Relaxed surfaces of NiAu17Ag6 (P-62m)

Miller indices refer to the conventional cell with roughly a = 10.0 Å, c = 4.8 Å. A slab's termination, or an adsorbate's site, needn't be the most stable one. Unless it was free, the lattice is the bulk crystal's, which may come from another functional.

A (0001) slab (12 Ag, 34 Au and 2 Ni atoms), relaxed in RPBE with the first 24 atoms held:
48
Lattice="10.1937 0 0 -5.0968 8.828 0 0 0 21.7035" pbc="T T F"
Ag 5.092 0 5.893
Au 2.471 1.435 5.927
Au 7.715 1.422 5.927
Au 0.007 2.857 5.927
Ag -2.546 4.41 5.893
Ag 2.551 4.418 5.893
Au 5.104 5.971 5.927
Au -2.626 7.393 5.927
Au 2.619 7.406 5.927
Au 5.097 2.943 5.96
Au 0 5.885 5.96
Ni 0 0 6.209
Au 1.645 0 8.385
Ag 6.774 0 8.385
Au -0.823 1.425 8.385
Au 4.221 1.477 8.385
Au 6.804 2.917 8.385
Ag 1.71 2.961 8.385
Au -0.831 4.394 8.385
Au 4.266 4.434 8.385
Ag -3.387 5.867 8.385
Au 1.707 5.911 8.385
Au -0.876 7.351 8.385
Au 4.274 7.403 8.385
Ni 0 0 10.802
Ag 5.098 0 10.81
Au 2.485 1.447 10.796
Au 7.698 1.429 10.796
Au 0.01 2.876 10.796
Au 5.097 2.943 10.801
Ag -2.549 4.415 10.81
Ag 2.548 4.413 10.81
Au 0 5.885 10.801
Au 5.107 5.952 10.796
Au -2.611 7.381 10.796
Au 2.601 7.399 10.796
Au 1.665 0 13.185
Au -0.833 1.442 13.185
Au 4.242 1.465 13.244
Au 6.804 2.941 13.244
Au -0.852 4.406 13.244
Au 4.245 4.422 13.244
Au 1.707 5.887 13.244
Au -0.855 7.363 13.244
Au 4.264 7.386 13.185
Ag 6.786 0 13.319
Ag 1.704 2.951 13.319
Ag -3.393 5.877 13.319

A (0001) slab (12 Ag, 34 Au and 2 Ni atoms), relaxed in RPBE with the first 24 atoms held:
48
Lattice="10.1937 0 0 -5.0968 8.828 0 0 0 21.7035" pbc="T T F"
Ag 6.782 0 5.872
Au 4.24 1.467 5.945
Au 6.803 2.938 5.945
Ag 1.706 2.954 5.872
Au -0.849 4.405 5.945
Au 4.248 4.423 5.945
Ag -3.391 5.874 5.872
Au 1.706 5.89 5.945
Au -0.857 7.361 5.945
Au 1.664 0 5.988
Au -0.832 1.441 5.988
Au 4.265 7.387 5.988
Ni 0 0 8.385
Ag 5.087 0 8.385
Au 2.481 1.435 8.385
Au 7.71 1.431 8.385
Au 0.002 2.867 8.385
Au 5.097 2.943 8.385
Ag -2.544 4.406 8.385
Ag 2.553 4.422 8.385
Au 0 5.885 8.385
Au 5.099 5.961 8.385
Au -2.615 7.393 8.385
Au 2.613 7.397 8.385
Au 1.654 0 10.77
Ag 6.77 0 10.821
Au -0.827 1.432 10.77
Au 4.235 1.463 10.81
Au 6.809 2.937 10.81
Ag 1.712 2.965 10.821
Au -0.851 4.399 10.81
Au 4.246 4.429 10.81
Ag -3.385 5.863 10.821
Au 1.712 5.891 10.81
Au -0.861 7.365 10.81
Au 4.27 7.396 10.77
Ni 0 0 12.945
Au 5.097 2.943 13.232
Au 0 5.885 13.232
Ag 5.093 0 13.314
Au 2.468 1.431 13.256
Au 7.721 1.422 13.256
Au 0.005 2.853 13.256
Ag -2.547 4.411 13.314
Ag 2.55 4.417 13.314
Au 5.102 5.975 13.256
Au -2.629 7.397 13.256
Au 2.624 7.406 13.256

A (0001) slab with CO2H added as an adsorbate (12 Ag, 34 Au, 1 C, 1 H, 2 Ni and 2 O atoms), relaxed in RPBE with the first 24 atoms held:
52
Lattice="10.1937 0 0 -5.0968 8.828 0 0 0 21.7035" pbc="T T F"
Ag 6.782 0 5.872
Au 4.24 1.467 5.945
Au 6.803 2.938 5.945
Ag 1.706 2.954 5.872
Au -0.849 4.405 5.945
Au 4.248 4.423 5.945
Ag -3.391 5.874 5.872
Au 1.706 5.89 5.945
Au -0.857 7.361 5.945
Au 1.664 0 5.988
Au -0.832 1.441 5.988
Au 4.265 7.387 5.988
Ni 0 0 8.385
Ag 5.087 0 8.385
Au 2.481 1.435 8.385
Au 7.71 1.431 8.385
Au 0.002 2.867 8.385
Au 5.097 2.943 8.385
Ag -2.544 4.406 8.385
Ag 2.553 4.422 8.385
Au 0 5.885 8.385
Au 5.099 5.961 8.385
Au -2.615 7.393 8.385
Au 2.613 7.397 8.385
Au 1.636 0.006 10.785
Ag 6.769 0.002 10.815
Au 9.37 1.423 10.804
Au 4.217 1.464 10.805
Au 6.807 2.934 10.795
Ag 1.714 2.967 10.813
Au -0.849 4.398 10.796
Au 4.249 4.443 10.8
Au 1.717 5.902 10.798
Ag 6.803 5.868 10.804
Au -0.87 7.369 10.789
Au 4.276 7.415 10.791
Au 7.653 1.468 13.201
Au 0.01 2.922 13.207
Au 5.075 2.957 13.216
Au 0.004 5.905 13.214
Au 5.105 5.96 13.238
Au -2.591 7.379 13.218
Au 2.605 7.406 13.231
Ag 5.085 0.011 13.301
Au 2.463 1.443 13.25
Ag -2.555 4.43 13.296
Ag 2.55 4.428 13.304
Ni -5.084 8.817 13.283
C 10.045 0.121 15.189
H -3.851 7.677 15.377
O 9.226 0.863 15.699
O -4.428 8.201 15.976

A (0001) slab with CO2H added as an adsorbate (12 Ag, 34 Au, 1 C, 1 H, 2 Ni and 2 O atoms), relaxed in RPBE with the first 24 atoms held:
52
Lattice="10.1937 0 0 -5.0968 8.828 0 0 0 21.7035" pbc="T T F"
Ag 6.782 0 5.872
Au 4.24 1.467 5.945
Au 6.803 2.938 5.945
Ag 1.706 2.954 5.872
Au -0.849 4.405 5.945
Au 4.248 4.423 5.945
Ag -3.391 5.874 5.872
Au 1.706 5.89 5.945
Au -0.857 7.361 5.945
Au 1.664 0 5.988
Au -0.832 1.441 5.988
Au 4.265 7.387 5.988
Ni 0 0 8.385
Ag 5.087 0 8.385
Au 2.481 1.435 8.385
Au 7.71 1.431 8.385
Au 0.002 2.867 8.385
Au 5.097 2.943 8.385
Ag -2.544 4.406 8.385
Ag 2.553 4.422 8.385
Au 0 5.885 8.385
Au 5.099 5.961 8.385
Au -2.615 7.393 8.385
Au 2.613 7.397 8.385
Au 1.658 0 10.756
Ag 6.767 0.006 10.828
Au -0.824 1.436 10.757
Ag 1.717 2.97 10.819
Au -0.856 4.397 10.795
Au 1.726 5.893 10.798
Ag 6.809 5.861 10.819
Au -0.861 7.378 10.802
Au 4.269 7.392 10.758
Au 4.244 1.495 10.876
Au 6.777 2.928 10.867
Au 4.272 4.407 10.862
Ni 5.093 8.825 12.946
Au 2.389 1.408 13.226
Au 7.79 1.389 13.23
Au 0.008 5.89 13.221
Au -2.6 7.394 13.25
Au 0 2.896 13.253
Ag -2.517 4.441 13.299
Ag 2.526 4.428 13.302
Au 5.114 6.057 13.256
Au 2.61 7.393 13.254
Ag 0.008 8.802 13.313
Au 5.107 2.985 13.393
C 5.094 2.774 15.5
H 5.189 4.673 15.603
O 5.04 1.691 16.027
O 5.152 3.918 16.228

A (0001) slab with CO2H added as an adsorbate (12 Ag, 34 Au, 1 C, 1 H, 2 Ni and 2 O atoms), relaxed in RPBE with the first 24 atoms held:
52
Lattice="10.1937 0 0 -5.0968 8.828 0 0 0 21.7035" pbc="T T F"
Ag 6.782 0 5.872
Au 4.24 1.467 5.945
Au 6.803 2.938 5.945
Ag 1.706 2.954 5.872
Au -0.849 4.405 5.945
Au 4.248 4.423 5.945
Ag -3.391 5.874 5.872
Au 1.706 5.89 5.945
Au -0.857 7.361 5.945
Au 1.664 0 5.988
Au -0.832 1.441 5.988
Au 4.265 7.387 5.988
Ni 0 0 8.385
Ag 5.087 0 8.385
Au 2.481 1.435 8.385
Au 7.71 1.431 8.385
Au 0.002 2.867 8.385
Au 5.097 2.943 8.385
Ag -2.544 4.406 8.385
Ag 2.553 4.422 8.385
Au 0 5.885 8.385
Au 5.099 5.961 8.385
Au -2.615 7.393 8.385
Au 2.613 7.397 8.385
Au 1.628 0.009 10.804
Ag 6.775 0.009 10.83
Au 9.363 1.426 10.814
Au 4.225 1.464 10.792
Au 6.824 2.9 10.843
Ag 1.716 2.968 10.799
Au -0.852 4.403 10.789
Au 4.254 4.437 10.784
Au 1.715 5.899 10.78
Ag 6.807 5.861 10.805
Au -0.872 7.371 10.788
Au 4.282 7.413 10.794
Ni 10.189 -0.001 13.138
Au 2.497 1.47 13.226
Au 7.687 1.471 13.248
Au 0.039 2.957 13.187
Au 5.068 2.963 13.213
Au 0 5.911 13.215
Au 5.11 5.935 13.218
Au -2.597 7.385 13.218
Au 2.572 7.361 13.186
Ag 5.074 0.013 13.285
Ag -2.548 4.448 13.297
Ag 2.555 4.43 13.304
O 10.122 0.043 15.079
O 8.194 1.2 15.574
C 9.245 0.57 15.852
H 9.474 0.434 16.931

A (0001) slab with CO2H added as an adsorbate (12 Ag, 34 Au, 1 C, 1 H, 2 Ni and 2 O atoms), relaxed in RPBE with the first 24 atoms held:
52
Lattice="10.1937 0 0 -5.0968 8.828 0 0 0 21.7035" pbc="T T F"
Ag 6.782 0 5.872
Au 4.24 1.467 5.945
Au 6.803 2.938 5.945
Ag 1.706 2.954 5.872
Au -0.849 4.405 5.945
Au 4.248 4.423 5.945
Ag -3.391 5.874 5.872
Au 1.706 5.89 5.945
Au -0.857 7.361 5.945
Au 1.664 0 5.988
Au -0.832 1.441 5.988
Au 4.265 7.387 5.988
Ni 0 0 8.385
Ag 5.087 0 8.385
Au 2.481 1.435 8.385
Au 7.71 1.431 8.385
Au 0.002 2.867 8.385
Au 5.097 2.943 8.385
Ag -2.544 4.406 8.385
Ag 2.553 4.422 8.385
Au 0 5.885 8.385
Au 5.099 5.961 8.385
Au -2.615 7.393 8.385
Au 2.613 7.397 8.385
Au 1.645 0 10.805
Ag 6.773 0 10.803
Au -0.814 1.415 10.799
Au 4.226 1.464 10.808
Au 6.815 2.934 10.787
Ag 1.718 2.96 10.819
Au -0.843 4.389 10.788
Au 4.254 4.439 10.788
Ag -3.379 5.868 10.819
Au 1.719 5.894 10.787
Au -0.871 7.364 10.808
Au 4.283 7.413 10.799
Ni 10.172 0 13.131
Au 7.672 1.448 13.21
Au 2.516 1.47 13.214
Au 0.009 2.903 13.218
Au 5.109 2.955 13.213
Au 0.012 5.873 13.213
Au 5.106 5.925 13.218
Au -2.58 7.358 13.214
Au 2.575 7.38 13.21
Ag 5.116 0 13.289
Ag -2.539 4.41 13.302
Ag 2.558 4.418 13.302
O 10.133 0 15.06
O 2.173 0 15.598
C 0.951 0 15.86
H 0.642 0 16.929
